Relaxed structures from a DFT study of an As dangling bond (backed by two Ga and one As) near the interface of Al2O3 on As-terminated GaAs(001)

They can include metastable forms and reference structures, such as a clean host or a free molecule. Learned potentials proposed many of the starting structures, and made any amorphous part.

A reaction's end (Al56As56Ga48H5O79, net moment 1 μB), relaxed in HSE06:
244
Lattice="11.3358 0 0 0 11.3358 0 -0.0883 -0.3394 31.3893" pbc="T T T"
As 10.229 4.06 0.214
As 3.627 3.525 0.284
As 1.262 6.67 0.268
As 7.517 7.357 0.306
As 0.846 0.396 0.39
H 11.277 5.254 0.354
As 6.637 0.54 0.526
As 10.288 10.067 0.592
As 4.862 10.195 0.727
Ga 8.507 5.468 1.615
Ga 5.426 2.517 1.693
Ga 11.323 2.482 1.734
Ga 2.756 5.304 1.691
Ga 0.048 8.123 1.793
Ga 5.878 8.234 1.877
Ga 2.772 11.025 1.886
Ga 8.44 11.054 2.014
As 7.045 3.946 2.995
As 4.25 6.778 3.067
As 1.384 3.904 3.207
As 9.891 6.769 3.199
As 4.136 1.163 3.292
As 9.897 1.194 3.265
As 1.444 9.514 3.261
As 7.145 9.584 3.441
Ga 5.661 5.354 4.498
Ga 8.424 2.621 4.591
Ga 11.292 5.316 4.607
Ga 2.878 8.107 4.635
Ga 0 11.017 4.614
Ga 2.768 2.568 4.71
Ga 8.546 8.129 4.749
Ga 5.615 11.055 4.666
As 7.062 1.149 6.03
As 4.259 3.985 6.023
As 1.412 6.719 6.025
As 7.043 6.713 6.046
As 1.379 1.089 6.075
As 9.863 3.954 6.057
As 4.223 9.591 6.055
As 9.952 9.61 6.075
Ga 8.483 11.036 7.449
Ga 5.644 2.549 7.453
Ga 11.28 2.504 7.466
Ga 2.825 5.346 7.479
Ga 8.459 5.341 7.497
Ga 0.025 8.164 7.456
Ga 5.65 8.177 7.458
Ga 2.806 11.004 7.486
As 4.241 1.112 8.865
As 9.884 1.094 8.902
As 1.388 3.913 8.872
As 7.05 3.925 8.907
As 4.23 6.78 8.892
As 9.907 6.772 8.864
As 1.404 9.57 8.896
As 7.073 9.601 8.865
Ga 2.813 2.505 10.301
Ga 8.464 2.508 10.324
Ga 11.299 5.334 10.287
Ga 5.649 5.368 10.307
Ga 2.813 8.175 10.333
Ga 8.489 8.176 10.29
Ga 5.668 11.04 10.287
Ga 11.298 10.972 10.297
As 1.394 1.051 11.68
As 4.231 3.956 11.705
As 9.845 3.968 11.721
As 1.386 6.722 11.72
As 7.091 6.757 11.731
As 4.242 9.631 11.695
As 9.869 9.576 11.739
As 7.086 1.081 11.756
Ga 11.252 2.462 13.017
Ga 5.686 2.579 13.109
Ga 11.258 8.097 13.117
Ga 5.688 8.235 13.078
Ga 2.832 11.023 13.149
Ga 2.803 5.324 13.169
Ga 8.489 10.989 13.222
Ga 8.447 5.346 13.251
As 1.359 3.78 14.44
As 9.953 1.1 14.549
As 4.257 1.203 14.493
As 4.297 6.825 14.495
As 1.379 9.506 14.463
As 7.035 9.551 14.626
As 7.037 3.898 14.688
As 9.902 6.744 14.678
Ga 11.222 5.046 15.907
Ga 2.832 8.185 15.911
Ga 0.107 10.979 15.915
Ga 5.659 11.145 15.912
Ga 2.793 2.505 15.998
Ga 5.489 5.321 16.022
Ga 8.532 2.434 16.092
Ga 8.534 8.237 16.139
As 1.926 6.074 16.99
As 3.69 10.212 17.149
As 9.549 10.183 17.152
As 1.858 0.609 17.402
As 3.691 4.367 17.431
As 10.138 3.586 17.503
As 7.053 6.678 17.509
As 7.032 1.032 17.555
H 5.935 2.118 17.725
H 1.465 6.346 18.403
Al 8.7 5.192 18.586
Al 10.026 9.826 19.416
Al 4.23 10.235 19.5
O 9.733 6.094 19.691
Al 6.382 7.366 19.73
O 10.888 8.314 19.947
O 5.046 8.696 20.005
O 5.302 0.26 20.094
O 8.186 4.312 20.142
O 8.393 10.107 20.115
O 2.224 7.462 20.241
O 2.56 10.28 20.168
Al 7.265 0.104 20.287
O 2.725 1.964 20.273
Al 1.475 0.545 20.412
O 5.474 3.22 20.422
Al 1.177 9.05 20.394
O 0.055 10.631 20.414
O 5.12 6.228 20.47
O 8.258 1.575 20.556
Al 4.44 1.766 20.584
O 0.257 1.938 20.607
O 0.354 4.61 20.623
Al 3.931 7.523 20.711
Al 7.246 3.041 20.802
O 2.838 4.655 20.816
Al 1.547 5.882 20.799
O 7.733 7.723 20.793
Al 1.528 3.242 20.945
Al 9.882 4.738 20.918
Al 9.582 7.402 20.913
Al 4.587 4.663 21.145
Al 9.982 1.637 21.284
Al 7.864 9.215 21.858
O 9.689 3.246 22.058
O 9.598 8.881 22.135
O 7.202 10.897 22.112
O 9.723 6.034 22.164
O 1.053 9.028 22.167
O 1.773 0.595 22.279
O 4.405 1.672 22.353
O 3.761 7.698 22.443
Al 10.925 10.097 22.38
O 10.143 0.379 22.493
O 1.329 6.348 22.512
O 7.009 2.874 22.574
O 1.468 3.421 22.887
O 4.833 4.469 22.862
O 4.126 10.217 22.942
Al 3.403 0.37 23.022
Al 2.069 7.895 23.016
O 6.671 8.507 23.165
Al 4.932 8.793 23.272
Al 5.462 2.582 23.447
Al 8.562 3.036 23.405
Al 1.334 1.774 23.558
Al 7.506 0.198 23.744
Al 1.313 5.038 23.698
Al 9.509 5.912 23.886
O 8.631 1.522 24.217
O 11.189 10.294 24.185
O 6.01 0.898 24.367
O 8.47 4.482 24.352
O 8.743 7.379 24.438
Al 10.037 0.38 24.521
O 2.734 1.127 24.484
O -0.04 1.763 24.6
Al 4.621 5.016 24.595
O 11.088 5.362 24.618
O 2.775 5.57 24.575
O 8.647 10.391 24.552
O 2.049 8.457 24.673
Al 6.738 7.646 24.817
O 4.924 8.226 24.94
O 5.097 3.315 24.978
O 6.279 5.916 25.017
Al 9.108 8.868 25.331
Al 0.766 9.491 25.399
Al 7.472 4.847 25.833
Al 3.476 8.985 25.802
O 4.225 10.582 25.925
Al 5.6 0.334 26.005
Al 2.842 0.528 26.162
O 7.577 8.484 26.263
O 10.711 8.732 26.294
Al -0.031 1.951 26.378
Al 10.818 5.139 26.434
Al 2.755 6.009 26.359
O 1.898 10.329 26.384
O 10.278 0.495 26.488
O 4.15 4.989 26.47
O 8.973 5.605 26.554
O 4.428 1.503 26.805
O 1.686 1.839 26.809
Al 4.809 3.37 26.76
O 10.631 3.472 26.894
O 1.144 5.607 26.903
O 6.95 -0.016 26.955
O 3.168 7.66 26.961
O 6.598 3.847 27.054
Al 7.713 8.395 27.992
Al 11.084 8.686 28.116
Al 10.279 0.303 28.26
Al 8.82 5.629 28.32
O 3.701 3.123 28.42
Al 1.759 2.381 28.53
O 7.434 6.72 28.5
O 10.55 5.538 28.553
O 9.386 8.628 28.642
Al 6.868 0.089 28.681
Al 4.401 1.351 28.701
O 11.128 1.787 28.684
O 1.014 7.605 28.654
O 0.166 10.347 28.66
O 8.6 3.961 28.814
Al 1.038 5.73 28.808
Al 2.931 7.691 28.755
O 6.154 1.875 28.873
Al 6.856 3.517 28.901
Al 10.524 3.545 28.852
O 5.058 -0.295 28.951
O 2.877 5.873 29.04
O 8.765 0.023 29.121
O 2.62 0.881 29.063
O 1.023 3.897 29.07
O 7.072 9.504 29.213
O 5.617 4.884 29.349
O 4.8 7.773 29.297
O 2.883 9.405 29.382
Al 1.716 10.742 29.543
Al 3.888 4.474 29.618
Al 6.078 6.565 29.721
Al 4.694 9.523 29.749
Al 8.73 9.756 29.992
O 7.13 3.192 30.779
H 6.888 2.274 31.014
H 8.028 3.371 31.117

A reaction's end (Al56As56Ga48H5O79, net moment 1 μB), relaxed in HSE06:
244
Lattice="11.3358 0 0 0 11.3358 0 -0.0883 -0.3394 31.3893" pbc="T T T"
As 3.585 3.58 0.246
As 10.238 4.104 0.216
As 1.297 6.706 0.271
As 7.535 7.414 0.297
As 0.859 0.42 0.404
H 11.331 5.253 0.375
As 10.301 10.076 0.567
As 4.815 10.191 0.75
As 6.523 0.605 0.865
Ga 5.802 3.059 1.051
Ga 8.577 5.55 1.609
Ga 11.323 2.515 1.725
Ga 2.758 5.341 1.72
Ga 0.096 8.153 1.803
Ga 5.902 8.252 1.889
Ga 2.792 11.136 1.97
Ga 8.529 10.979 2.089
As 7.102 4.029 2.95
As 4.293 1.322 3.149
As 4.263 6.804 3.072
As 1.41 3.899 3.213
As 9.943 6.816 3.207
As 9.927 1.21 3.273
As 1.469 9.558 3.266
As 7.132 9.591 3.488
Ga 5.667 5.365 4.488
Ga 8.419 2.622 4.571
Ga 11.319 5.322 4.601
Ga 2.883 8.132 4.641
Ga 0.027 11.033 4.636
Ga 5.546 11.124 4.624
Ga 2.849 2.526 4.658
Ga 8.568 8.137 4.765
As 7.054 1.156 6.009
As 4.27 3.992 6.009
As 9.865 3.964 6.034
As 1.425 6.731 6.023
As 7.057 6.715 6.041
As 4.24 9.609 6.049
As 1.418 1.113 6.063
As 9.964 9.629 6.083
Ga 11.297 2.517 7.445
Ga 5.659 2.566 7.442
Ga 5.664 8.189 7.447
Ga 8.486 11.058 7.44
Ga 8.472 5.345 7.493
Ga 2.845 5.356 7.469
Ga 0.038 8.175 7.456
Ga 2.819 11.014 7.482
As 4.255 1.126 8.856
As 9.898 1.11 8.887
As 1.399 3.926 8.86
As 7.063 3.933 8.904
As 4.245 6.791 8.884
As 9.918 6.78 8.858
As 1.417 9.581 8.894
As 7.084 9.614 8.856
Ga 2.822 2.515 10.29
Ga 8.478 2.517 10.318
Ga -0.025 5.342 10.28
Ga 5.66 5.378 10.301
Ga 2.826 8.183 10.328
Ga 8.499 8.187 10.282
Ga -0.029 10.983 10.289
Ga 5.677 11.051 10.28
As 1.403 1.061 11.672
As 7.098 1.089 11.75
As 4.24 3.965 11.697
As 9.857 3.976 11.716
As 1.397 6.73 11.714
As 7.102 6.767 11.725
As 4.253 9.641 11.69
As 9.878 9.586 11.731
Ga 11.262 2.469 13.013
Ga 5.695 2.585 13.101
Ga 11.267 8.105 13.111
Ga 5.698 8.244 13.073
Ga 2.84 11.032 13.142
Ga 2.813 5.331 13.164
Ga 8.456 5.354 13.245
Ga 8.498 10.996 13.217
As 1.367 3.787 14.436
As 9.961 1.105 14.545
As 4.265 1.21 14.488
As 4.307 6.832 14.49
As 1.388 9.514 14.456
As 7.042 9.558 14.623
As 7.045 3.904 14.682
As 9.91 6.753 14.673
Ga 11.229 5.053 15.902
Ga 2.84 8.191 15.903
Ga 0.115 10.983 15.911
Ga 5.665 11.152 15.91
Ga 2.799 2.511 15.995
Ga 5.496 5.325 16.018
Ga 8.539 2.439 16.087
Ga 8.54 8.242 16.138
As 1.932 6.083 16.984
As 3.697 10.216 17.146
As 9.557 10.187 17.151
As 1.865 0.613 17.399
As 3.695 4.375 17.428
As 10.147 3.59 17.498
As 7.059 6.678 17.509
As 7.036 1.039 17.554
H 5.941 2.128 17.722
H 1.474 6.358 18.396
Al 8.705 5.188 18.586
Al 10.025 9.82 19.415
Al 4.228 10.228 19.499
O 9.734 6.087 19.698
Al 6.38 7.357 19.732
O 10.885 8.308 19.949
O 5.042 8.687 20.004
O 5.3 0.254 20.096
O 8.187 4.302 20.138
O 8.392 10.098 20.113
O 2.22 7.451 20.248
O 2.557 10.272 20.166
Al 7.264 0.096 20.288
O 2.722 1.958 20.274
Al 1.474 0.539 20.414
O 5.469 3.217 20.424
Al 1.175 9.042 20.395
O 0.053 10.625 20.418
O 5.12 6.219 20.481
O 8.255 1.567 20.557
Al 4.437 1.761 20.585
O 0.254 1.931 20.612
O 0.351 4.603 20.63
Al 3.928 7.514 20.714
Al 7.243 3.034 20.798
O 2.836 4.649 20.823
Al 1.544 5.874 20.812
O 7.731 7.715 20.795
Al 1.526 3.235 20.949
Al 9.878 4.73 20.924
Al 9.58 7.394 20.918
Al 4.583 4.654 21.157
Al 9.978 1.632 21.286
Al 7.863 9.205 21.859
O 9.683 3.239 22.064
O 9.597 8.873 22.139
O 7.2 10.885 22.111
O 9.713 6.024 22.172
O 1.05 9.019 22.167
O 1.774 0.587 22.281
O 4.397 1.674 22.355
O 3.759 7.691 22.446
Al 10.924 10.093 22.377
O 10.137 0.373 22.493
O 1.325 6.339 22.525
O 7.005 2.871 22.57
O 1.466 3.415 22.892
O 4.818 4.451 22.878
O 4.13 10.211 22.939
Al 3.405 0.364 23.025
Al 2.067 7.889 23.018
O 6.673 8.494 23.168
Al 4.934 8.784 23.271
Al 5.459 2.586 23.447
Al 8.552 3.027 23.409
Al 1.333 1.766 23.557
Al 7.501 0.186 23.744
Al 1.306 5.029 23.713
Al 9.494 5.89 23.894
O 8.623 1.511 24.218
O 11.194 10.299 24.179
O 5.996 0.887 24.344
O 8.453 4.465 24.367
O 8.737 7.361 24.447
Al 10.033 0.374 24.514
O 2.732 1.122 24.487
O 8.648 10.379 24.548
O -0.046 1.76 24.596
Al 4.619 5.002 24.617
O 11.071 5.337 24.626
O 2.767 5.557 24.594
O 2.051 8.463 24.671
Al 6.738 7.626 24.821
O 4.926 8.216 24.939
O 5.153 3.314 24.999
O 6.271 5.903 25.035
Al 9.101 8.855 25.331
Al 0.765 9.495 25.394
Al 3.479 8.966 25.794
Al 7.447 4.81 25.862
O 4.207 10.571 25.916
Al 5.579 0.327 25.974
Al 2.831 0.52 26.166
O 7.575 8.467 26.267
O 10.709 8.73 26.282
Al -0.033 1.947 26.369
Al 10.791 5.112 26.445
Al 2.745 5.987 26.384
O 1.877 10.333 26.397
O 10.28 0.493 26.494
O 4.142 4.965 26.48
O 8.953 5.565 26.579
O 4.432 1.488 26.805
O 1.679 1.833 26.813
Al 4.849 3.364 26.79
O 6.948 -0.037 26.89
O 10.618 3.448 26.92
O 1.117 5.597 26.901
O 3.161 7.653 26.959
O 6.602 3.844 27.124
Al 7.715 8.352 27.992
Al 11.088 8.681 28.096
Al 10.289 0.303 28.263
Al 8.788 5.563 28.345
O 3.719 3.104 28.42
Al 1.753 2.366 28.536
O 7.426 6.691 28.519
Al 6.883 0.068 28.603
O 10.528 5.508 28.572
O 1.002 7.598 28.647
O 9.395 8.595 28.625
Al 4.413 1.331 28.696
O 11.14 1.772 28.723
O 0.159 10.335 28.671
Al 1.015 5.722 28.795
Al 2.914 7.692 28.751
O 6.171 1.826 28.89
Al 10.521 3.526 28.896
O 8.586 3.911 28.9
O 5.077 11.015 28.947
O 2.856 5.875 28.987
O 8.763 -0.001 29.099
O 2.628 0.87 29.066
Al 6.84 3.471 29.1
O 1.032 3.889 29.076
O 7.092 9.494 29.197
O 4.786 7.768 29.317
O 5.583 4.89 29.388
O 2.876 9.402 29.394
Al 3.849 4.489 29.582
Al 1.709 10.741 29.556
Al 6.069 6.559 29.741
Al 4.684 9.516 29.755
Al 8.763 9.716 29.952
H 6.95 0.122 30.824
O 6.973 3.219 30.95
H 7.871 3.369 31.27
